Relaxed structures from a DFT study of acetylacetone (enol) adsorbed on α-cristobalite SiO2(101) with 4.9 Si-CH3 per nm²

They can include metastable forms and reference structures, such as a clean host or a free molecule. Learned potentials proposed many of the starting structures, and made any amorphous part.

A slab (C13H40O58Si32), relaxed in r2SCAN+rVV10 with the first 40 atoms held:
143
Lattice="12.8567 0 0 -2.0524 12.6918 0 0 0 30" pbc="T T F"
H 7.08 2.814 5
H 3.353 5.987 5
H -0.375 9.16 5
H 8.755 12.333 5
H 1.73 0.184 5.474
H 10.859 3.357 5.474
H 7.132 6.53 5.474
H 3.405 9.703 5.474
O 5.86 1.102 6.332
O 2.133 4.275 6.332
O 11.262 7.448 6.332
O 7.535 10.621 6.332
Si 6.589 2.542 6.355
Si 2.862 5.715 6.355
Si -0.866 8.888 6.355
Si 8.264 12.061 6.355
Si 2.254 0.294 6.843
O 9.267 0.518 6.773
Si 11.383 3.467 6.843
O 5.539 3.691 6.773
Si 7.656 6.64 6.843
O 1.812 6.864 6.773
Si 3.929 9.813 6.843
O 10.941 10.037 6.773
O 0 2.816 6.898
O 9.129 5.989 6.898
O 5.402 9.162 6.898
O 1.675 12.335 6.898
Si 5.232 0.017 7.345
O 2.383 1.84 7.29
Si 1.505 3.19 7.345
O 11.512 5.013 7.29
Si 10.634 6.363 7.345
O 7.785 8.186 7.29
Si 6.907 9.536 7.345
O 4.058 11.358 7.29
O 7.806 2.577 7.414
O 4.078 5.75 7.414
O 0.351 8.923 7.414
O 9.48 12.096 7.414
Si 9.104 1.719 7.843
Si 5.376 4.893 7.841
Si 1.649 8.066 7.841
Si 10.777 11.239 7.842
O 10.407 2.674 7.865
O 6.68 5.846 7.865
O 2.953 9.018 7.866
O -0.773 12.19 7.865
O 5.274 0.63 8.843
O 1.554 3.826 8.833
O 10.672 6.972 8.844
O 6.945 10.155 8.838
O 8.907 1.118 9.325
O 5.164 4.294 9.322
O 1.436 7.469 9.323
O 10.56 10.644 9.325
Si 4.747 0.356 10.343
O 0.273 2.092 10.296
Si 1.012 3.527 10.321
Si 10.139 6.714 10.344
Si 6.417 9.887 10.338
O 9.375 5.294 10.392
O 5.67 8.456 10.37
O 1.948 11.618 10.371
Si 9.55 1.275 10.799
O 3.707 1.516 10.768
O 7.273 3.759 10.83
Si 5.812 4.443 10.792
O -0.031 4.675 10.773
O 3.554 6.938 10.82
Si 2.087 7.611 10.793
O 9.12 7.892 10.761
O -0.178 10.11 10.815
Si -1.642 10.792 10.792
O 5.38 11.048 10.762
O 11.017 0.604 10.852
O 9.699 2.829 11.223
O 5.968 5.995 11.229
O 2.23 9.159 11.243
O -1.481 12.343 11.228
Si 12.519 0.996 11.329
Si 5.042 7.327 11.349
Si 1.308 10.494 11.349
O 5.958 0.397 11.416
O 2.218 3.554 11.403
Si 8.76 4.149 11.361
O 11.361 6.74 11.408
O 7.636 9.929 11.4
O 8.573 0.524 11.84
Si 3.541 2.718 11.849
O 4.835 3.696 11.837
Si -0.186 5.884 11.848
O 1.122 6.844 11.836
Si 8.944 9.084 11.856
O 10.26 10.037 11.853
Si 5.224 12.241 11.855
C 12.553 1.657 13.055
C 8.675 4.675 13.129
C 4.957 7.893 13.103
C 1.209 11.07 13.101
H 0.433 2.453 13.167
H 4.131 8.597 13.22
H 0.403 11.801 13.197
H 11.576 2.063 13.328
H 7.818 5.333 13.284
H 5.87 8.39 13.432
H 2.13 11.542 13.445
H 9.57 5.208 13.454
C 3.361 2.091 13.572
H 11.706 4.499 13.649
C -0.378 5.265 13.574
H 7.994 7.604 13.572
C 8.727 8.412 13.556
C 5.048 11.595 13.57
H 2.528 1.395 13.673
H 4.237 10.872 13.655
H -0.057 0.872 13.77
H 8.547 3.791 13.76
H 4.77 7.043 13.765
H 0.985 10.23 13.762
H 4.276 1.575 13.873
H 0.562 4.832 13.923
H 9.673 8.014 13.932
H 5.977 11.103 13.868
H -0.638 6.087 14.246
H 8.389 9.202 14.228
O 8.446 11.876 14.159
H 9.59 0.432 14.26
H 3.199 2.92 14.264
H 4.862 12.411 14.271
H 10.66 10.68 14.423
O 9.306 1.293 14.736
C 9.194 12.043 15.149
C 10.328 11.084 15.379
C 10.092 1.387 15.788
H -1.7 11.555 15.908
H 10.075 3.491 16.009
H 9.974 10.248 15.99
C 11.054 0.444 16.051
C 9.868 2.603 16.611
H 11.704 0.568 16.905
H 8.82 2.659 16.91
H 10.503 2.611 17.494

A slab (C13H40O58Si32), relaxed in r2SCAN+rVV10 with the first 40 atoms held:
143
Lattice="12.8567 0 0 -2.0524 12.6918 0 0 0 30" pbc="T T F"
H 7.08 2.814 5
H 3.353 5.987 5
H -0.375 9.16 5
H 8.755 12.333 5
H 1.73 0.184 5.474
H 10.859 3.357 5.474
H 7.132 6.53 5.474
H 3.405 9.703 5.474
O 5.86 1.102 6.332
O 2.133 4.275 6.332
O 11.262 7.448 6.332
O 7.535 10.621 6.332
Si 6.589 2.542 6.355
Si 2.862 5.715 6.355
Si -0.866 8.888 6.355
Si 8.264 12.061 6.355
Si 2.254 0.294 6.843
O 9.267 0.518 6.773
Si 11.383 3.467 6.843
O 5.539 3.691 6.773
Si 7.656 6.64 6.843
O 1.812 6.864 6.773
Si 3.929 9.813 6.843
O 10.941 10.037 6.773
O 0 2.816 6.898
O 9.129 5.989 6.898
O 5.402 9.162 6.898
O 1.675 12.335 6.898
Si 5.232 0.017 7.345
O 2.383 1.84 7.29
Si 1.505 3.19 7.345
O 11.512 5.013 7.29
Si 10.634 6.363 7.345
O 7.785 8.186 7.29
Si 6.907 9.536 7.345
O 4.058 11.358 7.29
O 7.806 2.577 7.414
O 4.078 5.75 7.414
O 0.351 8.923 7.414
O 9.48 12.096 7.414
Si 9.104 1.719 7.843
Si 5.375 4.893 7.841
Si 1.649 8.066 7.841
Si 10.777 11.238 7.842
O 10.408 2.674 7.865
O 6.681 5.846 7.865
O 2.953 9.018 7.866
O -0.774 12.19 7.865
O 5.273 0.63 8.843
O 1.555 3.826 8.833
O 10.672 6.974 8.843
O 6.945 10.156 8.838
O 8.907 1.12 9.326
O 5.163 4.295 9.321
O 1.436 7.47 9.323
O 10.56 10.643 9.324
Si 4.745 0.358 10.342
O 0.268 2.097 10.297
Si 1.012 3.53 10.321
Si 10.138 6.717 10.344
Si 6.416 9.889 10.338
O 9.375 5.296 10.389
O 5.668 8.458 10.37
O 1.944 11.62 10.371
Si 9.548 1.277 10.8
O 3.705 1.519 10.766
O 7.272 3.761 10.828
Si 5.811 4.445 10.791
O -0.029 4.68 10.769
O 3.552 6.94 10.822
Si 2.086 7.613 10.793
O 9.121 7.894 10.765
O -0.18 10.11 10.816
Si -1.643 10.794 10.792
O 5.379 11.05 10.761
O 11.015 0.606 10.854
O 9.697 2.832 11.225
O 5.967 5.996 11.227
O 2.23 9.162 11.242
O -1.48 12.346 11.221
Si 12.518 0.998 11.327
Si 5.042 7.328 11.349
Si 1.307 10.496 11.349
O 5.956 0.399 11.415
O 2.216 3.555 11.405
Si 8.758 4.152 11.359
O 11.36 6.741 11.408
O 7.634 9.931 11.4
O 8.57 0.526 11.84
Si 3.54 2.719 11.848
O 4.834 3.698 11.837
Si -0.186 5.886 11.847
O 1.121 6.848 11.837
Si 8.944 9.088 11.857
O 10.256 10.045 11.854
Si 5.221 12.243 11.855
C 12.552 1.65 13.056
C 8.669 4.687 13.124
C 4.958 7.894 13.103
C 1.208 11.071 13.101
H 0.448 2.43 13.179
H 4.131 8.596 13.223
H 0.397 11.797 13.199
H 11.581 2.075 13.321
H 7.82 5.358 13.268
H 5.87 8.395 13.43
H 2.126 11.548 13.444
H 9.569 5.209 13.453
C 3.364 2.09 13.571
H 11.706 4.494 13.64
C -0.379 5.261 13.571
H 7.995 7.621 13.588
C 8.729 8.426 13.562
C 5.043 11.597 13.569
H 2.535 1.39 13.673
H 4.232 10.873 13.652
H -0.083 0.856 13.769
H 8.523 3.808 13.757
H 4.777 7.044 13.766
H 0.99 10.229 13.763
H 4.281 1.579 13.871
H 0.561 4.827 13.919
H 9.675 8.031 13.939
H 5.971 11.107 13.871
H -0.642 6.08 14.246
H 8.395 9.225 14.227
O 8.389 11.916 14.222
H 9.554 0.487 14.268
H 3.199 2.918 14.264
H 4.852 12.413 14.27
H 10.611 10.731 14.54
O 9.282 1.372 14.709
C 9.132 12.108 15.21
C 10.244 11.135 15.485
C 10.065 1.497 15.758
H 10.105 3.607 15.891
H -1.8 11.591 16.049
C 11.008 0.548 16.066
H 9.852 10.299 16.072
C 9.862 2.752 16.527
H 8.811 2.851 16.804
H 11.656 0.696 16.917
H 10.483 2.78 17.419

A slab (C13H40O58Si32), relaxed in r2SCAN+rVV10 with the first 40 atoms held:
143
Lattice="12.8567 0 0 -2.0524 12.6918 0 0 0 30" pbc="T T F"
H 7.08 2.814 5
H 3.353 5.987 5
H -0.375 9.16 5
H 8.755 12.333 5
H 1.73 0.184 5.474
H 10.859 3.357 5.474
H 7.132 6.53 5.474
H 3.405 9.703 5.474
O 5.86 1.102 6.332
O 2.133 4.275 6.332
O 11.262 7.448 6.332
O 7.535 10.621 6.332
Si 6.589 2.542 6.355
Si 2.862 5.715 6.355
Si -0.866 8.888 6.355
Si 8.264 12.061 6.355
Si 2.254 0.294 6.843
O 9.267 0.518 6.773
Si 11.383 3.467 6.843
O 5.539 3.691 6.773
Si 7.656 6.64 6.843
O 1.812 6.864 6.773
Si 3.929 9.813 6.843
O 10.941 10.037 6.773
O 0 2.816 6.898
O 9.129 5.989 6.898
O 5.402 9.162 6.898
O 1.675 12.335 6.898
Si 5.232 0.017 7.345
O 2.383 1.84 7.29
Si 1.505 3.19 7.345
O 11.512 5.013 7.29
Si 10.634 6.363 7.345
O 7.785 8.186 7.29
Si 6.907 9.536 7.345
O 4.058 11.358 7.29
O 7.806 2.577 7.414
O 4.078 5.75 7.414
O 0.351 8.923 7.414
O 9.48 12.096 7.414
Si 9.104 1.719 7.843
Si 5.376 4.893 7.841
Si 1.649 8.066 7.841
Si 10.777 11.239 7.842
O 10.408 2.674 7.865
O 6.68 5.846 7.865
O 2.953 9.018 7.866
O -0.773 12.19 7.865
O 5.273 0.628 8.844
O 1.556 3.827 8.832
O 10.673 6.968 8.845
O 6.944 10.157 8.838
O 8.905 1.116 9.323
O 5.166 4.295 9.323
O 1.436 7.47 9.324
O 10.56 10.643 9.325
Si 4.745 0.359 10.344
O 0.267 2.101 10.294
Si 1.011 3.533 10.32
Si 10.138 6.714 10.345
Si 6.411 9.887 10.336
O 9.372 5.296 10.4
O 5.669 8.453 10.365
O 1.94 11.623 10.376
O 11.017 0.601 10.847
Si 9.549 1.272 10.796
O 3.707 1.521 10.767
O 7.272 3.76 10.836
Si 5.812 4.444 10.795
O -0.029 4.685 10.767
O 3.551 6.941 10.824
Si 2.084 7.614 10.794
O 9.124 7.9 10.754
O -0.184 10.109 10.821
Si -1.645 10.797 10.792
O 5.368 11.042 10.763
O 9.697 2.826 11.217
O 5.966 5.996 11.23
O 2.228 9.164 11.242
O -1.478 12.349 11.22
Si 12.517 1 11.324
Si 5.041 7.328 11.348
O 5.957 0.399 11.415
O 2.214 3.555 11.405
Si 8.76 4.147 11.369
O 11.359 6.744 11.411
O 7.629 9.931 11.401
Si 1.304 10.497 11.352
O 8.579 0.508 11.833
Si 3.538 2.72 11.85
O 4.83 3.7 11.838
Si -0.187 5.888 11.848
O 1.119 6.851 11.839
Si 8.942 9.087 11.848
O 10.247 10.055 11.856
Si 5.221 12.239 11.855
C 12.541 1.651 13.053
C 8.685 4.662 13.14
C 4.959 7.901 13.1
C 1.201 11.072 13.104
H 0.44 2.427 13.182
H 4.164 8.642 13.206
H 0.383 11.789 13.201
H 11.569 2.08 13.309
H 7.801 5.279 13.315
H 9.561 5.236 13.448
H 5.889 8.358 13.439
H 2.113 11.562 13.445
C 8.722 8.411 13.548
C 3.36 2.091 13.571
H 11.697 4.498 13.637
C -0.382 5.259 13.57
H 8.023 7.574 13.551
C 5.048 11.601 13.572
H 2.533 1.388 13.671
H 4.192 10.936 13.684
H -0.102 0.858 13.768
H 8.615 3.771 13.769
H 4.728 7.062 13.76
H 0.995 10.229 13.767
H 5.946 11.043 13.847
H 4.278 1.583 13.874
H 0.555 4.817 13.916
H 9.675 8.053 13.943
H 9.807 0.092 14.231
H -0.638 6.077 14.247
H 8.336 9.185 14.214
H 3.19 2.918 14.264
O 8.38 11.97 14.266
H 4.944 12.43 14.276
H 10.671 10.89 14.586
O 9.318 1.436 14.787
C 9.148 12.168 15.314
C 10.178 11.12 15.534
C 10.082 1.579 15.771
H 9.702 10.197 15.873
C 11.053 0.589 16.108
H 10.629 3.603 16.074
H 10.91 11.432 16.276
C 10.008 2.849 16.569
H 8.984 3.22 16.578
H 11.711 0.732 16.953
H 10.378 2.722 17.585

A slab (C13H40O58Si32), relaxed in r2SCAN+rVV10 with the first 40 atoms held:
143
Lattice="12.8567 0 0 -2.0524 12.6918 0 0 0 30" pbc="T T F"
H 7.08 2.814 5
H 3.353 5.987 5
H -0.375 9.16 5
H 8.755 12.333 5
H 1.73 0.184 5.474
H 10.859 3.357 5.474
H 7.132 6.53 5.474
H 3.405 9.703 5.474
O 5.86 1.102 6.332
O 2.133 4.275 6.332
O 11.262 7.448 6.332
O 7.535 10.621 6.332
Si 6.589 2.542 6.355
Si 2.862 5.715 6.355
Si -0.866 8.888 6.355
Si 8.264 12.061 6.355
Si 2.254 0.294 6.843
O 9.267 0.518 6.773
Si 11.383 3.467 6.843
O 5.539 3.691 6.773
Si 7.656 6.64 6.843
O 1.812 6.864 6.773
Si 3.929 9.813 6.843
O 10.941 10.037 6.773
O 0 2.816 6.898
O 9.129 5.989 6.898
O 5.402 9.162 6.898
O 1.675 12.335 6.898
Si 5.232 0.017 7.345
O 2.383 1.84 7.29
Si 1.505 3.19 7.345
O 11.512 5.013 7.29
Si 10.634 6.363 7.345
O 7.785 8.186 7.29
Si 6.907 9.536 7.345
O 4.058 11.358 7.29
O 7.806 2.577 7.414
O 4.078 5.75 7.414
O 0.351 8.923 7.414
O 9.48 12.096 7.414
Si 9.102 1.719 7.842
Si 5.376 4.892 7.843
Si 1.648 8.066 7.841
Si 10.778 11.239 7.841
O 10.409 2.671 7.866
O 6.68 5.847 7.864
O 2.953 9.018 7.865
O -0.774 12.191 7.866
O 5.269 0.637 8.838
O 1.545 3.803 8.843
O 10.685 7 8.832
O 6.945 10.144 8.844
O 8.884 1.124 9.324
O 5.178 4.291 9.324
O 1.437 7.467 9.322
O 10.565 10.644 9.324
Si 4.737 0.367 10.337
Si 1.016 3.532 10.343
O 9.396 5.273 10.297
Si 10.141 6.706 10.321
Si 6.411 9.886 10.345
O 0.267 2.102 10.374
O 5.647 8.467 10.392
O 1.943 11.626 10.366
O 10.999 0.591 10.819
Si 9.538 1.279 10.791
O 3.694 1.523 10.762
O 7.289 3.776 10.848
Si 5.82 4.446 10.799
O -0.023 4.692 10.768
O 3.545 6.933 10.832
Si 2.084 7.616 10.793
O 9.1 7.856 10.767
O -0.177 10.114 10.824
Si -1.643 10.787 10.795
O 5.396 11.069 10.761
O 9.703 2.83 11.22
O 5.967 6 11.223
O 2.238 9.167 11.229
O -1.501 12.336 11.245
Si 8.789 4.173 11.325
Si 1.314 10.499 11.348
O 5.954 0.412 11.401
Si 12.485 0.978 11.351
O 2.23 3.573 11.413
O 11.345 6.729 11.405
Si 5.032 7.323 11.366
O 7.632 9.916 11.41
O 4.851 3.679 11.834
Si -0.189 5.893 11.85
O 1.105 6.87 11.837
Si 8.942 9.06 11.848
O 10.249 10.022 11.839
O 8.573 0.537 11.854
Si 3.544 2.72 11.853
Si 5.216 12.261 11.851
C 12.38 1.556 13.102
C 8.812 4.819 13.057
C 4.95 7.856 13.13
C 1.232 11.07 13.101
H 11.562 2.273 13.196
H 9.566 5.595 13.189
H 0.435 11.807 13.21
H 7.84 5.245 13.316
H 4.078 8.493 13.287
H 0.435 2.047 13.444
H 5.834 8.414 13.442
H 2.161 11.531 13.438
C 3.365 2.078 13.569
C -0.367 5.264 13.572
H 7.97 7.668 13.636
C 8.746 8.43 13.57
H 4.297 10.775 13.583
C 5.002 11.606 13.559
H 2.51 1.41 13.672
H 11.662 4.562 13.673
H 12.172 0.714 13.766
H 4.263 1.523 13.849
H 9.027 4.021 13.769
H 4.853 6.972 13.767
H 1.007 10.229 13.76
H 0.551 4.757 13.875
H 9.684 7.99 13.917
H 5.957 11.247 13.952
H 6.001 3.353 14.221
H 8.488 9.248 14.247
H 4.63 12.394 14.217
O 6.633 2.546 14.284
H 3.251 2.905 14.274
H -0.537 6.093 14.264
H 8.921 1.485 14.677
O 5.486 4.7 14.75
C 7.375 2.768 15.346
C 8.404 1.728 15.608
C 6.225 4.865 15.749
H 7.923 0.809 15.951
H 6.694 6.913 16.019
C 7.201 3.891 16.119
H 9.117 2.055 16.362
C 6.112 6.141 16.532
H 5.075 6.472 16.55
H 7.838 4.054 16.976
H 6.499 6.041 17.545

A slab (C13H40O58Si32), relaxed in r2SCAN+rVV10 with the first 40 atoms held:
143
Lattice="12.8567 0 0 -2.0524 12.6918 0 0 0 30" pbc="T T F"
H 7.08 2.814 5
H 3.353 5.987 5
H -0.375 9.16 5
H 8.755 12.333 5
H 1.73 0.184 5.474
H 10.859 3.357 5.474
H 7.132 6.53 5.474
H 3.405 9.703 5.474
O 5.86 1.102 6.332
O 2.133 4.275 6.332
O 11.262 7.448 6.332
O 7.535 10.621 6.332
Si 6.589 2.542 6.355
Si 2.862 5.715 6.355
Si -0.866 8.888 6.355
Si 8.264 12.061 6.355
Si 2.254 0.294 6.843
O 9.267 0.518 6.773
Si 11.383 3.467 6.843
O 5.539 3.691 6.773
Si 7.656 6.64 6.843
O 1.812 6.864 6.773
Si 3.929 9.813 6.843
O 10.941 10.037 6.773
O 0 2.816 6.898
O 9.129 5.989 6.898
O 5.402 9.162 6.898
O 1.675 12.335 6.898
Si 5.232 0.017 7.345
O 2.383 1.84 7.29
Si 1.505 3.19 7.345
O 11.512 5.013 7.29
Si 10.634 6.363 7.345
O 7.785 8.186 7.29
Si 6.907 9.536 7.345
O 4.058 11.358 7.29
O 7.806 2.577 7.414
O 4.078 5.75 7.414
O 0.351 8.923 7.414
O 9.48 12.096 7.414
Si 9.104 1.719 7.843
Si 5.376 4.893 7.841
Si 1.648 8.066 7.843
Si 10.777 11.239 7.84
O 10.408 2.671 7.866
O 6.679 5.847 7.864
O 2.953 9.019 7.865
O -0.773 12.19 7.865
O 5.264 0.633 8.84
O 1.551 3.828 8.833
O 10.673 6.978 8.84
O 6.962 10.144 8.843
O 8.908 1.117 9.332
O 5.169 4.289 9.319
O 1.434 7.476 9.326
O 10.554 10.645 9.32
Si 4.729 0.379 10.339
O 0.24 2.12 10.294
Si 0.997 3.549 10.322
Si 10.132 6.717 10.339
Si 6.415 9.891 10.337
O 9.362 5.3 10.37
O 5.639 8.481 10.383
O 1.938 11.639 10.397
O 9.114 7.906 10.746
O 5.394 11.085 10.717
Si 9.549 1.3 10.8
O 3.701 1.544 10.761
Si 5.807 4.456 10.793
O -0.037 4.705 10.764
O 3.537 6.949 10.836
Si 2.07 7.623 10.802
O -0.192 10.121 10.817
Si -1.652 10.809 10.787
O 11.006 0.614 10.899
O 7.266 3.77 10.852
O 9.678 2.845 11.234
O 5.963 6.014 11.203
O 2.219 9.176 11.242
O -1.483 12.364 11.203
Si 12.524 1.018 11.338
O 5.963 0.436 11.392
O 2.198 3.56 11.41
Si 8.752 4.182 11.382
O 11.343 6.75 11.411
Si 5.028 7.333 11.355
O 7.614 9.927 11.428
Si 1.291 10.506 11.362
O 4.815 3.727 11.836
O 1.099 6.867 11.842
O 10.226 10.082 11.846
Si 5.202 12.251 11.822
O 8.576 0.527 11.865
Si 3.53 2.739 11.852
Si -0.204 5.894 11.865
Si 8.944 9.082 11.851
C 12.581 1.659 13.064
C 8.699 4.755 13.127
C 4.962 7.872 13.118
C 1.172 11.073 13.115
H 0.605 2.28 13.226
H 0.299 11.721 13.225
H 11.704 2.272 13.282
H 7.776 5.312 13.304
H 4.177 8.618 13.252
H 9.535 5.41 13.375
H 2.043 11.639 13.446
H 5.903 8.305 13.46
C 4.985 11.554 13.512
H 9.141 0.934 13.562
C 3.383 2.097 13.572
C -0.385 5.274 13.584
H 8.031 7.629 13.622
C 8.783 8.415 13.559
H 4.074 10.958 13.571
H 2.613 1.333 13.672
H 11.642 4.581 13.72
H 8.526 11.879 13.733
H 12.61 0.847 13.793
H 8.739 3.919 13.828
H 4.728 7.02 13.759
H 1.042 10.219 13.784
H 5.818 10.892 13.751
H 4.337 1.66 13.876
H 0.532 4.767 13.893
H 9.736 7.984 13.875
O 9.421 1.458 14.337
H 3.153 2.908 14.267
H -0.544 6.11 14.27
H 8.52 9.2 14.269
H 4.93 12.335 14.275
C 8.354 12.007 14.807
C 10.224 0.759 15.142
H 7.451 11.446 15.062
H 9.192 11.576 15.352
O 10.254 3.618 15.859
C 10.831 1.342 16.204
C 10.792 2.758 16.543
H 11.434 0.696 16.829
H -0.29 2.851 17.76
C 11.511 3.129 17.825
H 11.425 4.198 17.999
H 11.091 2.58 18.671

A slab (C13H40O58Si32), relaxed in r2SCAN+rVV10 with the first 40 atoms held:
143
Lattice="12.8567 0 0 -2.0524 12.6918 0 0 0 30" pbc="T T F"
H 7.08 2.814 5
H 3.353 5.987 5
H -0.375 9.16 5
H 8.755 12.333 5
H 1.73 0.184 5.474
H 10.859 3.357 5.474
H 7.132 6.53 5.474
H 3.405 9.703 5.474
O 5.86 1.102 6.332
O 2.133 4.275 6.332
O 11.262 7.448 6.332
O 7.535 10.621 6.332
Si 6.589 2.542 6.355
Si 2.862 5.715 6.355
Si -0.866 8.888 6.355
Si 8.264 12.061 6.355
Si 2.254 0.294 6.843
O 9.267 0.518 6.773
Si 11.383 3.467 6.843
O 5.539 3.691 6.773
Si 7.656 6.64 6.843
O 1.812 6.864 6.773
Si 3.929 9.813 6.843
O 10.941 10.037 6.773
O 0 2.816 6.898
O 9.129 5.989 6.898
O 5.402 9.162 6.898
O 1.675 12.335 6.898
Si 5.232 0.017 7.345
O 2.383 1.84 7.29
Si 1.505 3.19 7.345
O 11.512 5.013 7.29
Si 10.634 6.363 7.345
O 7.785 8.186 7.29
Si 6.907 9.536 7.345
O 4.058 11.358 7.29
O 7.806 2.577 7.414
O 4.078 5.75 7.414
O 0.351 8.923 7.414
O 9.48 12.096 7.414
Si 9.102 1.719 7.838
Si 5.374 4.893 7.837
Si 1.65 8.068 7.838
Si 10.782 11.239 7.848
O 10.407 2.671 7.866
O 6.68 5.844 7.865
O 2.954 9.021 7.866
O -0.773 12.195 7.863
O 1.551 3.844 8.828
O 10.686 6.976 8.84
O 6.965 10.169 8.835
O 5.219 0.575 8.866
O 8.866 1.109 9.309
O 5.155 4.277 9.308
O 1.444 7.479 9.323
O 10.632 10.643 9.34
O 0.335 2.075 10.282
Si 1.029 3.529 10.322
Si 10.147 6.704 10.334
O 5.643 8.457 10.284
Si 6.402 9.881 10.318
Si 4.751 0.366 10.399
O 9.385 5.283 10.362
O 1.952 11.636 10.586
O 11.031 0.604 10.725
O 9.121 7.878 10.741
O 5.372 11.047 10.748
Si 9.559 1.26 10.756
O 3.726 1.542 10.811
O 7.28 3.747 10.789
Si 5.825 4.443 10.764
O -0.057 4.632 10.793
O 3.565 6.937 10.827
Si 2.093 7.594 10.793
Si -1.643 10.815 10.841
O -0.181 10.136 10.986
O 9.697 2.814 11.182
O 6.003 6.002 11.159
Si 12.496 1.018 11.301
Si 8.764 4.135 11.325
Si 5.072 7.326 11.296
O 2.214 9.13 11.291
O -1.503 12.366 11.266
O 6.029 0.465 11.386
O 2.239 3.591 11.397
O 11.361 6.724 11.406
O 7.585 9.872 11.423
Si 1.32 10.464 11.496
O 8.641 0.483 11.831
O 4.857 3.733 11.838
O 1.131 6.79 11.805
Si 8.928 9.056 11.842
O 10.187 10.071 11.836
Si 5.251 12.255 11.834
Si 3.556 2.762 11.872
Si -0.194 5.857 11.853
H 11.609 2.621 12.852
C 12.292 1.777 12.965
C 5.096 7.916 13.038
C 8.677 4.66 13.094
H 4.573 8.869 13.11
O 1.366 10.958 13.055
H 7.784 5.267 13.257
H 0.369 2.139 13.392
H 9.542 5.246 13.406
H 6.112 8.069 13.4
C 8.78 8.359 13.543
C 5.024 11.611 13.539
C 3.402 2.196 13.615
C -0.356 5.312 13.605
H 8.175 7.453 13.552
H 1.279 8.22 13.628
H 4.117 11.009 13.592
H 0.057 12.276 13.627
H 11.855 1.074 13.674
H 8.606 3.782 13.741
H 4.6 7.2 13.698
H 4.208 1.495 13.847
H 2.453 1.713 13.837
H 11.655 4.649 13.78
H 5.873 10.994 13.837
H 0.551 4.788 13.916
H 9.774 8.1 13.913
H 2.812 8.945 14.141
H 9.595 11.4 14.15
O -0.766 12.422 14.126
H -0.472 6.189 14.248
H 8.336 9.075 14.236
H 3.506 3.052 14.286
C 1.117 10.263 14.343
H 4.927 12.432 14.252
C 1.747 8.885 14.351
C -0.359 10.157 14.618
C -1.182 11.211 14.576
H -0.747 9.202 14.95
C 10.253 11.226 15.006
H 2.861 11.217 15.218
H 1.62 8.452 15.346
C 1.789 11.142 15.4
H 1.362 12.144 15.413
H 9.981 10.287 15.481
H 10.095 12.043 15.716
H 1.633 10.695 16.382
